Relaxed point defects in Ca5Al2Si2N8 (Pbcn)

Each is one defect in a periodic cell, named by the atoms that it adds and removes. Nearby atoms may have rearranged, and its site needn't be the most stable one. Unless it was free, the lattice is the bulk crystal's, which may come from another functional.

One interstitial Ca atom (Al16Ca41N64Si16, charge +1, atomic moments summing to 0.4 μB), loosely relaxed in r2SCAN:
137
Lattice="9.2255 -6.1406 0 9.2255 6.1406 0 0 0 15.4479" pbc="T T T"
N 10.55 -3.221 0.115
N 3.254 -0.147 0.137
N 12.55 -0.033 0.116
N 10.47 2.937 0.075
Si 9.17 -3.636 1.129
Si 9.133 2.447 1.097
Ca 12.534 -3.871 1.224
Ca 1.234 -0.804 1.169
Ca 10.598 -0.821 1.237
Si 4.654 -0.582 1.156
Si 13.876 -0.506 1.153
Ca 12.512 2.332 1.189
N 8.763 -5.261 1.408
N 5.048 -2.199 1.448
N 14.248 -2.152 1.399
N 8.815 0.804 1.453
Ca 6.437 -4.089 1.633
Ca 7.358 -1.069 1.741
Ca 16.611 -1.008 1.681
Ca 6.404 2.033 1.651
N 9.058 -2.634 2.542
N 4.755 0.442 2.543
N 14.002 0.49 2.544
N 8.999 3.486 2.482
N 11.754 -3.927 3.629
N 2.025 -0.852 3.592
N 11.316 -0.862 3.632
N 11.726 2.215 3.619
Al 10.56 -2.539 3.714
Al 3.244 0.52 3.698
Al 12.491 0.549 3.704
Al 10.525 3.602 3.669
Ca 9.233 -5.282 3.885
Ca 4.607 -2.253 3.914
Ca 13.804 -2.22 3.904
Ca 9.237 0.844 3.909
Al 7.888 -2.542 4.117
N 16.357 -0.852 4.132
Al 5.922 0.53 4.106
Al 15.167 0.549 4.1
Al 7.85 3.593 4.078
N 6.686 -3.919 4.17
N 7.134 -0.858 4.173
N 6.64 2.22 4.151
N 9.363 3.494 5.218
N 9.395 -2.634 5.268
N 4.408 0.41 5.256
N 13.658 0.444 5.263
Ca 1.817 -1.063 6.13
Ca 12.014 -4.14 6.167
Ca 11.036 -1.057 6.164
Ca 12.01 2.016 6.163
N 9.656 -5.295 6.337
N 4.184 -2.236 6.35
N 13.389 -2.21 6.341
N 9.644 0.859 6.355
Ca 5.906 -3.866 6.611
Ca 7.923 -0.801 6.591
Ca 17.14 -0.775 6.564
Ca 5.893 2.288 6.582
Si 9.274 2.493 6.63
Si 9.283 -3.671 6.659
Si 4.541 -0.607 6.655
Si 13.769 -0.586 6.656
N 7.922 2.997 7.644
N 7.928 -3.187 7.672
N 5.903 -0.105 7.651
N 15.131 -0.119 7.668
N 10.526 -3.021 7.824
N 3.305 0.041 7.83
N 12.535 0.063 7.838
N 10.525 3.182 7.769
Si 9.171 -2.524 8.834
Si 13.897 0.548 8.846
Si 4.666 0.552 8.823
Si 9.181 3.663 8.791
Ca 12.512 -2.277 8.857
Ca 1.307 0.763 8.89
Ca 10.526 0.777 8.89
Ca 12.536 3.833 8.894
N 8.825 -0.89 9.119
N 4.993 2.201 9.079
N 14.258 2.178 9.135
N 8.791 5.271 9.148
Ca 7.419 1.013 9.242
Ca 6.428 -2.045 9.333
Ca 16.624 1.028 9.337
Ca 6.416 4.09 9.292
N 9.07 -3.542 10.24
N 14.032 -0.487 10.25
N 9.137 2.615 10.164
N 4.794 -0.429 10.251
N 11.329 0.829 11.318
N 11.778 3.913 11.338
Al 10.55 -3.624 11.415
N 11.775 -2.248 11.354
Al 3.297 -0.561 11.408
Al 12.518 -0.56 11.41
N 2.109 0.85 11.358
Ca 4.389 2.212 11.438
Al 10.612 2.515 11.376
Ca 9.213 -0.846 11.582
N 7.194 0.856 11.633
Ca 13.887 2.223 11.599
Al 7.993 2.526 11.632
Ca 9.261 5.32 11.609
Al 7.881 -3.653 11.781
N 6.647 -2.307 11.765
Al 6.01 -0.574 11.814
Al 15.198 -0.598 11.813
N 16.415 0.776 11.868
N 6.672 3.809 11.981
N 9.406 2.594 12.92
N 9.378 -3.563 12.979
N 4.443 -0.45 12.984
N 13.693 -0.42 13.005
Ca 6.468 1.804 13.594
Ca 11.111 1.047 13.815
Ca 11.98 4.091 13.842
Ca 12.057 -2.044 13.881
Ca 1.763 1.018 13.883
N 9.9 -0.964 14.038
N 4.199 2.153 14.086
N 13.406 2.257 14.063
N 9.589 5.236 14.088
Ca 5.963 -2.21 14.281
Ca 17.147 0.811 14.311
Si 9.242 3.586 14.34
Si 9.347 -2.533 14.374
Si 4.424 0.482 14.437
Si 13.778 0.648 14.395
Ca 15.056 -1.976 14.472
Ca 8.251 0.358 14.616
N 7.858 3.035 15.317
N 7.969 -2.896 15.404
N 5.853 0.156 15.439
N 15.132 0.177 15.427

One interstitial Al atom (Al17Ca40N64Si16, charge +3), loosely relaxed in r2SCAN:
137
Lattice="9.2255 -6.1406 0 9.2255 6.1406 0 0 0 15.4479" pbc="T T T"
N 10.485 -3.213 0.015
N 15.118 -0.121 0.004
N 12.539 -0.23 0.135
N 3.32 -0.1 0.064
N 10.534 2.994 0.084
Ca 12.432 -3.905 0.841
Si 9.166 -3.674 1.082
Ca 1.273 -0.775 1.112
Ca 10.508 -0.826 1.126
Si 4.673 -0.564 1.076
Si 9.195 2.483 1.08
Si 13.856 -0.684 1.203
Ca 12.536 2.318 1.154
Ca 6.607 1.875 1.281
N 8.762 -5.288 1.409
N 8.814 0.848 1.368
Ca 6.392 -4.146 1.525
N 5.036 -2.149 1.507
Ca 7.443 -1.111 1.567
Ca 16.635 -1.071 1.587
N 14.156 -2.347 1.721
N 4.772 0.593 2.447
N 9.203 -2.644 2.489
N 13.989 0.441 2.542
N 8.973 3.466 2.5
Al 4.712 2.413 2.998
N 12.145 -3.796 3.603
N 1.932 -0.781 3.576
N 11.726 2.309 3.615
Al 10.707 -2.508 3.676
N 11.357 -0.79 3.677
Al 3.226 0.453 3.697
Al 12.473 0.664 3.686
Al 10.464 3.644 3.67
Ca 9.101 -5.333 3.885
Ca 4.628 -2.34 3.933
Ca 9.358 0.805 3.852
Al 8.004 -2.5 4.043
N 6.32 2.341 4.005
Al 7.762 3.622 4.035
N 6.74 -3.834 4.089
N 7.292 -0.783 4.094
N 16.32 -0.804 4.142
Al 5.997 0.464 4.088
Al 15.213 0.664 4.073
Ca 13.811 -1.614 4.21
N 9.514 -2.686 5.195
N 4.446 0.301 5.166
N 9.26 3.491 5.205
N 13.701 0.531 5.274
Ca 12.064 -4.106 6.191
Ca 1.786 -1.063 6.16
Ca 11.018 -1.036 6.224
Ca 11.984 2.033 6.192
N 9.67 -5.295 6.317
N 9.635 0.875 6.319
N 4.18 -2.25 6.369
N 13.402 -2.109 6.436
Ca 5.925 -3.829 6.634
Si 9.32 -3.665 6.626
Ca 7.936 -0.771 6.605
Ca 17.131 -0.771 6.604
Si 4.549 -0.623 6.642
Ca 5.873 2.324 6.645
Si 9.238 2.494 6.631
Si 13.767 -0.469 6.737
N 7.957 -3.144 7.611
N 5.908 -0.081 7.621
N 15.14 -0.024 7.705
N 7.893 2.975 7.661
N 10.548 -3.007 7.809
N 3.315 0.082 7.774
N 10.492 3.183 7.773
N 12.533 0.186 7.857
Si 9.18 -2.496 8.799
Si 4.664 0.573 8.799
Si 9.152 3.651 8.814
Ca 12.524 -2.269 8.922
Si 13.9 0.631 8.887
Ca 1.308 0.764 8.884
Ca 10.509 0.815 8.923
Ca 12.537 3.828 8.909
N 8.819 -0.859 9.084
N 5.019 2.21 9.082
N 8.781 5.279 9.11
N 14.298 2.245 9.188
Ca 6.454 -2.016 9.345
Ca 7.397 1.046 9.322
Ca 16.642 1.058 9.337
Ca 6.421 4.136 9.328
N 9.039 -3.493 10.212
N 4.781 -0.433 10.208
N 13.997 -0.429 10.249
N 9.075 2.63 10.217
N 11.756 -2.23 11.323
N 2.075 0.84 11.301
Al 10.551 -3.62 11.362
Al 3.27 -0.556 11.373
Al 12.498 -0.543 11.403
N 11.294 0.832 11.356
Al 10.573 2.52 11.404
N 11.788 3.893 11.351
Ca 9.257 -0.878 11.548
Ca 4.596 2.19 11.541
Ca 13.87 2.21 11.62
Ca 9.186 5.276 11.564
Al 7.878 -3.613 11.783
Al 5.947 -0.541 11.77
Al 15.17 -0.534 11.779
N 7.139 0.854 11.832
Al 7.897 2.527 11.761
N 6.705 3.926 11.827
N 6.681 -2.221 11.872
N 16.365 0.849 11.867
N 9.383 -3.54 12.934
N 4.432 -0.448 12.936
N 13.672 -0.475 12.982
N 9.4 2.598 12.956
Ca 1.792 0.981 13.746
Ca 11.977 -2.052 13.775
Ca 12.032 4.078 13.84
Ca 11.062 1.012 13.857
N 9.662 -0.901 14.044
N 9.641 5.262 14.047
N 4.218 2.201 14.081
Ca 5.961 3.837 14.144
Ca 7.958 0.715 14.168
N 13.47 2.128 14.205
Si 9.261 -2.528 14.33
Ca 5.935 -2.298 14.254
Si 4.565 0.55 14.327
Ca 17.12 0.737 14.28
Si 9.288 3.631 14.338
Si 13.781 0.465 14.437
N 5.924 0.039 15.343
N 7.931 3.142 15.34
N 7.908 -2.996 15.384

One interstitial Si atom (Al16Ca40N64Si17, charge +4), loosely relaxed in r2SCAN:
137
Lattice="9.2255 -6.1406 0 9.2255 6.1406 0 0 0 15.4479" pbc="T T T"
N 10.558 -3.075 0.05
N 12.598 -0.173 0.056
Ca 12.7 -3.523 0.922
N 2.918 0.232 0.863
Ca 10.402 4.865 0.852
Si 9.273 -3.58 1.108
Ca 10.496 -0.74 1.122
Si 13.969 -0.544 1.089
Ca 12.526 2.214 1.104
Si 9.124 2.382 1.065
Si 4.523 -0.47 1.207
N 4.888 -2.144 1.301
N 14.45 -2.133 1.446
N 8.691 0.802 1.435
Ca 6.362 -4.037 1.538
N 9.422 -5.263 1.621
Ca 16.674 -1.056 1.561
Ca 7.307 -1.022 1.704
Ca 6.452 2.025 1.687
Si 1.822 0.702 2.225
N 9.096 3.484 2.443
N 9.077 -2.556 2.47
N 14.025 0.516 2.462
N 5.012 0.324 2.662
N 11.682 -4.126 3.197
N 2.039 -0.635 3.418
Al 10.609 -2.56 3.59
N 11.417 -0.921 3.553
Al 12.52 0.559 3.641
N 11.796 2.275 3.561
Al 10.593 3.661 3.624
Ca 4.708 -2.33 3.848
Al 3.556 0.544 3.795
Ca 14.022 -2.111 3.894
Ca 9.247 0.86 3.88
Al 15.179 0.585 4.024
Ca 8.947 -5.287 4.13
N 6.766 -3.907 4.054
Al 7.983 -2.514 4.083
N 16.379 -0.824 4.076
Al 7.942 3.64 4.057
N 7.273 -0.853 4.25
Al 6.112 0.54 4.182
N 6.771 2.246 4.181
N 9.533 -2.774 5.171
N 13.695 0.463 5.193
N 9.464 3.576 5.199
N 4.524 0.558 5.337
Ca 11.077 -1.055 6.079
Ca 12.033 2.031 6.122
N 4.171 -2.166 6.24
Ca 1.814 -1.055 6.238
Ca 12.048 -4.118 6.319
N 13.407 -2.187 6.283
N 9.702 0.885 6.286
N 9.655 -5.302 6.422
Ca 5.923 -3.813 6.593
Ca 7.956 -0.741 6.632
Si 13.788 -0.557 6.609
Ca 5.914 2.324 6.596
Si 9.313 2.508 6.6
Si 9.324 -3.652 6.665
Ca 17.145 -0.819 6.652
Si 4.566 -0.577 6.67
N 7.951 -3.115 7.613
N 15.144 -0.08 7.624
N 7.943 2.972 7.607
N 5.906 -0.125 7.701
N 10.539 -2.962 7.824
N 3.303 0.064 7.83
N 12.55 0.102 7.764
N 10.532 3.164 7.798
Si 9.169 -2.465 8.818
Si 4.654 0.57 8.839
Si 13.902 0.586 8.784
Ca 10.527 0.77 8.834
Si 9.16 3.623 8.804
Ca 12.53 -2.233 8.882
Ca 1.284 0.763 8.93
Ca 12.53 3.827 8.916
N 8.785 -0.837 9.115
N 5.012 2.214 9.08
N 14.284 2.216 9.082
N 8.778 5.251 9.112
Ca 6.44 -2.016 9.336
Ca 7.38 1.051 9.303
Ca 16.637 1.059 9.297
Ca 6.441 4.126 9.304
N 9.028 -3.471 10.224
N 14.005 -0.436 10.189
N 9.006 2.592 10.197
N 4.74 -0.421 10.265
N 11.746 -2.223 11.306
Al 12.5 -0.539 11.345
N 2.015 0.835 11.342
N 11.282 0.82 11.286
Al 10.53 2.486 11.329
N 11.716 3.904 11.3
Al 10.537 -3.616 11.394
Al 3.204 -0.535 11.374
Ca 9.232 -0.841 11.55
Ca 4.581 2.296 11.483
Ca 9.205 5.256 11.543
Ca 13.893 2.175 11.558
Al 15.169 -0.533 11.739
Al 7.865 -3.585 11.765
Al 5.886 -0.557 11.794
N 16.351 0.869 11.813
Al 7.839 2.515 11.771
N 6.7 3.943 11.832
N 6.641 -2.218 11.884
N 6.985 0.893 11.968
N 13.676 -0.451 12.922
N 9.371 2.534 12.89
N 9.376 -3.553 12.962
N 4.314 -0.473 13.027
Ca 11.96 -1.993 13.738
Ca 11.97 3.941 13.674
Ca 11.048 0.965 13.774
Ca 1.839 1.009 13.913
N 9.577 -0.886 14.041
N 13.417 2.171 14.044
N 4.159 2.263 14.003
Si 4.768 0.734 14.125
Ca 17.122 0.771 14.104
N 9.639 5.162 14.077
Ca 5.96 3.89 14.226
Si 9.267 -2.526 14.348
Ca 5.857 -2.303 14.326
Si 13.806 0.548 14.332
Ca 7.902 0.729 14.299
Si 9.228 3.505 14.277
N 7.953 -3.153 15.409
N 15.204 0.125 15.36
N 5.704 0.178 15.414
N 10.476 2.74 15.433
N 7.908 3.095 15.353

N in place of one Ca atom (Al16Ca39N65Si16, charge +1), loosely relaxed in r2SCAN:
136
Lattice="9.2255 -6.1406 0 9.2255 6.1406 0 0 0 15.4479" pbc="T T T"
N 10.534 -3.134 0.101
N 3.334 -0.095 0.107
N 12.545 -0.092 0.079
N 10.535 2.977 0.052
Si 9.18 -3.649 1.093
Ca 1.324 -0.799 1.147
Ca 10.54 -0.786 1.147
Si 4.696 -0.598 1.104
Si 13.902 -0.586 1.087
Si 9.186 2.486 1.071
Ca 12.554 -3.849 1.157
Ca 12.542 2.28 1.15
N 8.823 -5.291 1.374
N 5.053 -2.231 1.401
N 14.29 -2.21 1.397
N 8.811 0.862 1.395
Ca 16.637 -1.071 1.534
Ca 6.434 -4.134 1.576
Ca 7.425 -1.068 1.612
Ca 6.442 1.994 1.571
N 9.08 -2.675 2.524
N 4.835 0.387 2.524
N 13.997 0.43 2.493
N 9.107 3.523 2.467
N 11.846 -3.93 3.604
N 11.283 -0.88 3.636
N 11.779 2.212 3.618
Ca 9.216 -5.321 3.735
Al 10.608 -2.598 3.658
N 2.067 -0.816 3.683
Al 3.333 0.529 3.698
Al 12.499 0.512 3.668
Al 10.593 3.615 3.675
Ca 9.257 0.813 3.837
Ca 4.655 -2.252 3.859
Ca 13.853 -2.276 3.861
Al 15.171 0.515 4.034
Al 7.92 3.58 3.978
N 6.695 -3.96 4.13
Al 7.918 -2.601 4.077
N 16.405 -0.863 4.069
Al 6.016 0.501 4.066
N 6.74 2.193 4.109
N 7.233 -0.891 4.178
N 9.454 -2.969 5.209
N 4.518 0.448 5.241
N 13.689 0.391 5.229
N 9.392 3.523 5.209
Ca 11.072 -1.074 6.108
Ca 12.085 1.99 6.13
Ca 12.062 -4.143 6.244
Ca 1.902 -1.132 6.194
N 4.216 -2.214 6.311
N 13.451 -2.244 6.34
N 9.662 0.833 6.293
Ca 16.933 -0.968 6.384
Ca 5.929 -3.846 6.584
Ca 7.921 -0.759 6.616
Si 4.6 -0.584 6.638
Ca 5.918 2.225 6.562
Si 9.31 2.454 6.556
Si 13.791 -0.609 6.65
Si 9.276 -3.581 6.781
N 9.513 -5.463 6.851
N 7.957 3.01 7.603
N 7.902 -3.093 7.681
N 5.946 -0.086 7.674
N 15.163 -0.11 7.665
N 10.58 3.081 7.749
N 10.493 -2.854 7.791
N 3.35 0.071 7.751
N 12.557 0.061 7.79
N 9.137 -5.727 8.112
Si 9.233 3.589 8.668
N 9.022 5.392 8.731
Si 4.641 0.581 8.809
Si 13.903 0.574 8.816
Si 9.166 -2.426 8.88
Ca 12.499 -2.351 8.936
Ca 10.571 0.744 8.866
Ca 12.535 3.92 8.918
N 8.79 -0.79 9.128
N 5.049 2.208 9.11
N 14.262 2.213 9.106
Ca 6.425 -1.986 9.355
Ca 7.382 1.063 9.364
Ca 16.613 1.182 9.399
Ca 6.38 4.08 9.371
N 4.771 -0.408 10.233
N 14.001 -0.432 10.219
N 9.021 2.905 10.202
N 8.997 -3.356 10.307
N 11.733 -2.194 11.312
N 11.271 0.896 11.271
N 11.753 3.972 11.323
Al 10.548 -3.627 11.372
Al 3.283 -0.49 11.418
Al 12.476 -0.51 11.373
Al 10.552 2.593 11.375
N 2.108 0.885 11.539
Ca 9.234 -0.869 11.589
Ca 4.555 2.217 11.619
Ca 13.807 2.259 11.601
Ca 9.434 5.449 11.576
Al 7.873 -3.554 11.837
Al 5.957 -0.499 11.801
Al 15.16 -0.506 11.791
N 7.177 0.89 11.82
N 16.39 0.869 11.831
Al 7.866 2.608 11.8
N 6.615 3.932 11.849
N 6.642 -2.201 11.883
N 13.636 -0.396 12.938
N 9.391 2.647 12.927
N 9.378 -3.505 12.991
N 4.472 -0.419 12.975
Ca 12.01 -2.014 13.842
Ca 11.051 1.062 13.827
Ca 1.829 1.089 13.911
Ca 12.028 4.147 13.858
N 9.662 -0.851 14.064
N 4.2 2.217 14.102
N 13.404 2.221 14.066
N 9.665 5.283 14.05
Ca 5.916 -2.282 14.295
Ca 7.93 0.779 14.271
Ca 17.159 0.781 14.263
Si 9.291 3.653 14.337
Ca 5.915 3.853 14.281
Si 9.284 -2.479 14.375
Si 4.57 0.582 14.383
Si 13.774 0.59 14.358
N 7.934 -2.973 15.4
N 5.931 0.077 15.387
N 15.139 0.09 15.36
N 7.939 3.153 15.357

N in place of one Ca atom (Al16Ca39N65Si16, charge -1, atomic moments summing to 1.3 μB), loosely relaxed in r2SCAN:
136
Lattice="9.2255 -6.1406 0 9.2255 6.1406 0 0 0 15.4479" pbc="T T T"
N 10.52 -3.013 0.143
N 3.352 -0.155 0.115
N 12.567 -0.054 0.084
N 10.497 2.962 0.077
Ca 12.508 -3.878 1.038
Si 9.188 -3.593 1.103
Ca 1.326 -0.688 1.129
Si 4.707 -0.617 1.1
Si 13.919 -0.548 1.091
Ca 10.565 -0.751 1.156
Ca 12.555 2.31 1.154
Si 9.153 2.444 1.151
N 8.817 -5.235 1.383
N 5.074 -2.243 1.439
N 14.284 -2.177 1.389
N 8.821 0.832 1.483
Ca 6.47 -4.109 1.623
Ca 7.417 -1.044 1.617
Ca 16.658 -1.027 1.566
Ca 6.373 2.005 1.559
N 9.04 -2.625 2.534
N 4.811 0.408 2.507
N 14.019 0.461 2.506
N 9.055 3.534 2.484
N 11.773 -3.909 3.582
N 2.07 -0.829 3.576
N 11.315 -0.839 3.616
Al 3.289 0.55 3.646
N 11.766 2.235 3.597
Al 10.567 3.626 3.65
Al 10.572 -2.518 3.663
Al 12.509 0.553 3.671
Ca 13.825 -2.228 3.828
Ca 9.231 -5.27 3.85
Ca 4.633 -2.21 3.868
Ca 9.239 0.831 3.893
Al 7.886 3.618 4.049
Al 7.893 -2.523 4.084
N 16.397 -0.83 4.11
Al 5.963 0.546 4.065
Al 15.182 0.545 4.067
N 6.684 2.235 4.125
N 6.696 -3.914 4.158
N 7.161 -0.841 4.164
N 9.413 -2.616 5.238
N 4.444 0.449 5.223
N 13.672 0.45 5.239
N 9.402 3.515 5.219
Ca 12.024 -4.106 6.104
Ca 1.836 -1.033 6.104
Ca 11.062 -1.048 6.142
Ca 12.025 2.033 6.13
N 9.66 -5.268 6.313
N 4.186 -2.196 6.332
N 13.417 -2.205 6.323
N 9.673 0.875 6.346
Ca 5.913 -3.843 6.568
Si 9.291 -3.64 6.629
Ca 7.938 -0.771 6.579
Ca 17.153 -0.769 6.556
Si 4.565 -0.565 6.628
Si 13.784 -0.579 6.639
Ca 5.922 2.301 6.566
Si 9.296 2.506 6.631
N 7.932 -3.16 7.642
N 5.924 -0.081 7.638
N 15.142 -0.086 7.648
N 7.938 2.992 7.641
N 10.531 -2.98 7.798
N 3.329 0.1 7.786
N 12.544 0.076 7.813
N 10.535 3.177 7.8
Si 9.175 -2.497 8.818
Si 4.677 0.58 8.817
Si 13.899 0.572 8.823
Ca 1.309 0.81 8.831
Si 9.173 3.658 8.809
Ca 12.529 -2.334 8.935
Ca 10.538 0.779 8.89
Ca 12.541 3.876 8.891
N 8.811 -0.862 9.106
N 5.07 2.204 9.123
N 14.259 2.207 9.117
N 8.798 5.286 9.108
Ca 6.44 -2.028 9.324
Ca 7.413 1.041 9.327
Ca 16.632 1.056 9.321
Ca 6.439 4.117 9.333
N 9.054 -3.501 10.219
N 4.792 -0.462 10.2
N 14.026 -0.437 10.23
N 9.071 2.641 10.216
N 2.114 0.865 11.065
N 11.333 0.856 11.309
N 11.773 -2.233 11.355
Al 12.522 -0.553 11.41
Al 3.266 -0.494 11.381
Al 10.579 2.532 11.38
N 11.734 3.954 11.359
Al 10.583 -3.67 11.454
Ca 9.311 5.42 11.5
Ca 9.275 -0.914 11.59
Ca 4.63 2.184 11.634
Ca 13.838 2.233 11.592
Al 7.891 -3.576 11.765
N 6.643 -2.235 11.835
Al 5.946 -0.542 11.765
Al 15.204 -0.529 11.793
N 7.159 0.845 11.819
N 16.411 0.858 11.849
Al 7.887 2.535 11.76
N 6.693 3.917 11.845
N 9.363 -3.389 12.927
N 4.449 -0.401 12.923
N 9.406 2.586 12.937
N 13.688 -0.427 12.963
Ca 12.013 -2.191 13.824
N 0.965 -0.275 13.807
Ca 11.096 0.998 13.82
Ca 12.046 4.193 13.837
N 9.651 -0.808 14.057
N 4.347 2.231 14.132
N 13.413 2.23 14.051
Ca 7.849 0.703 14.24
N 9.219 5.117 14.217
Ca 7.991 -5.156 14.27
Ca 5.917 -2.275 14.296
Ca 5.951 3.904 14.287
Si 9.308 -2.444 14.372
Si 4.491 0.568 14.366
Si 13.803 0.599 14.363
Si 9.217 3.38 14.405
N 7.934 -2.943 15.379
N 5.912 0.023 15.367
N 15.173 0.137 15.372
N 7.882 2.996 15.387

N in place of one Ca atom (Al16Ca39N65Si16, charge -3), loosely relaxed in r2SCAN:
136
Lattice="9.2255 -6.1406 0 9.2255 6.1406 0 0 0 15.4479" pbc="T T T"
N 10.532 -2.997 0.142
N 3.375 -0.105 0.108
N 12.567 -0.049 0.08
N 10.455 2.903 0.071
Ca 1.212 -0.618 0.786
Ca 12.509 -3.882 1.028
Si 9.185 -3.547 1.111
Si 4.704 -0.618 1.09
Si 13.937 -0.525 1.087
Ca 12.531 2.333 1.12
Si 9.138 2.353 1.149
Ca 10.594 -0.758 1.175
N 8.797 -5.165 1.424
N 5.06 -2.247 1.432
N 14.296 -2.159 1.382
Ca 16.749 -1.048 1.352
Ca 6.475 -4.127 1.583
Ca 7.415 -1.041 1.63
N 8.877 0.748 1.578
Ca 6.352 2.004 1.558
N 9.065 -2.573 2.543
N 4.813 0.382 2.517
N 14.011 0.468 2.516
N 9.024 3.483 2.469
N 11.79 -3.897 3.583
N 2.066 -0.823 3.631
Al 3.281 0.547 3.638
N 11.76 2.246 3.597
Al 10.552 3.643 3.606
Al 10.584 -2.511 3.677
N 11.348 -0.841 3.658
Al 12.518 0.571 3.673
Ca 9.255 -5.33 3.803
Ca 4.627 -2.211 3.848
Ca 13.832 -2.194 3.812
Ca 9.249 0.852 3.908
Al 7.87 3.626 4.016
Al 7.907 -2.517 4.086
N 16.4 -0.82 4.14
Al 5.958 0.549 4.074
Al 15.197 0.557 4.051
N 6.66 2.245 4.137
N 6.701 -3.898 4.153
N 7.152 -0.841 4.201
N 4.439 0.462 5.229
N 13.687 0.483 5.247
N 9.391 3.515 5.204
N 9.424 -2.6 5.252
Ca 12.029 -4.103 6.109
Ca 1.835 -1.032 6.091
Ca 12.021 2.051 6.12
Ca 11.071 -1.041 6.153
N 9.669 -5.265 6.303
N 4.198 -2.194 6.325
N 13.419 -2.186 6.318
N 9.676 0.881 6.355
Ca 17.161 -0.764 6.548
Ca 5.926 -3.839 6.559
Si 9.303 -3.642 6.63
Ca 7.945 -0.769 6.581
Si 4.565 -0.561 6.622
Si 13.79 -0.56 6.635
Ca 5.922 2.316 6.557
Si 9.294 2.516 6.621
N 7.945 -3.159 7.642
N 5.929 -0.073 7.624
N 15.149 -0.076 7.644
N 7.939 2.997 7.633
N 10.544 -2.986 7.804
N 3.332 0.099 7.788
N 12.549 0.092 7.812
N 10.537 3.188 7.785
Si 9.188 -2.499 8.818
Si 4.685 0.587 8.806
Si 13.91 0.585 8.817
Si 9.178 3.664 8.808
Ca 12.533 -2.328 8.943
Ca 1.31 0.785 8.874
Ca 10.541 0.799 8.886
Ca 12.548 3.881 8.876
N 8.83 -0.862 9.101
N 5.07 2.212 9.106
N 14.267 2.219 9.105
N 8.796 5.283 9.11
Ca 6.451 -2.032 9.324
Ca 7.418 1.036 9.319
Ca 16.653 1.041 9.341
Ca 6.446 4.121 9.327
N 9.069 -3.497 10.22
N 4.82 -0.455 10.183
N 14.026 -0.431 10.216
N 9.084 2.611 10.187
N 2.186 0.919 11.063
N 11.347 0.882 11.3
N 11.777 3.956 11.287
N 11.781 -2.2 11.366
Al 3.288 -0.486 11.354
Al 12.536 -0.524 11.417
Al 10.585 2.562 11.373
Al 10.6 -3.647 11.469
Ca 9.333 -0.913 11.598
Ca 4.625 2.192 11.646
Ca 13.82 2.264 11.597
Al 7.902 2.541 11.746
Ca 9.273 5.381 11.704
Al 7.893 -3.564 11.77
N 6.637 -2.231 11.823
Al 5.957 -0.532 11.76
Al 15.213 -0.514 11.776
N 7.177 0.846 11.796
N 16.418 0.872 11.819
N 6.685 3.916 11.782
N 9.368 -3.328 12.908
N 4.459 -0.366 12.905
N 9.408 2.67 12.912
N 13.716 -0.407 12.959
Ca 11.083 1.069 13.84
Ca 11.92 4.305 13.809
Ca 12.067 -2.136 13.86
N 0.749 -0.499 13.925
N 9.704 -0.782 14.041
N 13.37 2.247 14.03
N 4.406 2.261 14.132
Ca 8.173 -5.174 14.246
Ca 7.838 0.643 14.214
Ca 5.88 -2.298 14.303
Ca 6.086 3.947 14.26
Si 9.327 -2.405 14.369
Si 4.521 0.588 14.364
Si 13.797 0.629 14.362
Si 9.131 3.396 14.438
N 8.705 5.003 14.543
N 7.953 -2.875 15.383
N 5.923 -0.005 15.363
N 15.147 0.209 15.391
N 7.844 2.711 15.391
